Relaxed surfaces of Mg5PdRh2 (Immm)

Miller indices refer to the conventional cell with roughly a = 3.2 Å, b = 4.5 Å, c = 17.9 Å. A slab's termination, or an adsorbate's site, needn't be the most stable one. Unless it was free, the lattice is the bulk crystal's, which may come from another functional.

A (001) slab (Mg5PdRh2), relaxed in RPBE:
8
Lattice="3.2963 0 0 0 4.5645 0 0 0 23.1556" pbc="T T F"
Mg 0 0 7.335
Rh 1.648 0 9.363
Mg 0 2.282 9.376
Mg 0 0 11.578
Pd 1.648 2.282 11.578
Rh 1.648 0 13.793
Mg 0 2.282 13.78
Mg 0 0 15.82

A (001) slab with CO added as an adsorbate (CMg10OPd2Rh4), relaxed in RPBE with the first 10 atoms held:
18
Lattice="3.2963 4.5645 0 -3.2963 4.5645 0 0 0 23.1556" pbc="T T F"
Mg 0 0 6.085
Mg 0 4.565 6.085
Mg 0 2.282 8.126
Rh -1.648 4.565 8.113
Rh 1.648 4.565 8.113
Mg 0 6.847 8.126
Mg 0 0 10.328
Pd -1.648 2.282 10.328
Pd 1.648 2.282 10.328
Mg 0 4.565 10.328
Mg 0 2.283 12.549
Rh -1.624 4.565 12.546
Rh 1.624 4.565 12.546
Mg 0 6.848 12.547
Mg 0 0.002 14.56
Mg 0 4.568 14.624
C 0.001 4.614 16.913
O 0 4.647 18.067

A (001) slab with CO added as an adsorbate (CMg10OPd2Rh4), relaxed in RPBE with the first 10 atoms held:
18
Lattice="3.2963 4.5645 0 -3.2963 4.5645 0 0 0 23.1556" pbc="T T F"
Mg 0 0 6.085
Mg 0 4.565 6.085
Mg 0 2.282 8.126
Rh -1.648 4.565 8.113
Rh 1.648 4.565 8.113
Mg 0 6.847 8.126
Mg 0 0 10.328
Pd -1.648 2.282 10.328
Pd 1.648 2.282 10.328
Mg 0 4.565 10.328
Mg 0.151 2.282 12.307
Mg -0.374 6.847 12.727
Rh -1.747 4.095 12.818
Rh 1.549 5.034 12.818
C -1.537 2.282 13.833
Mg -0.039 0.394 14.743
Mg -0.039 4.171 14.743
O -0.937 2.282 15.061
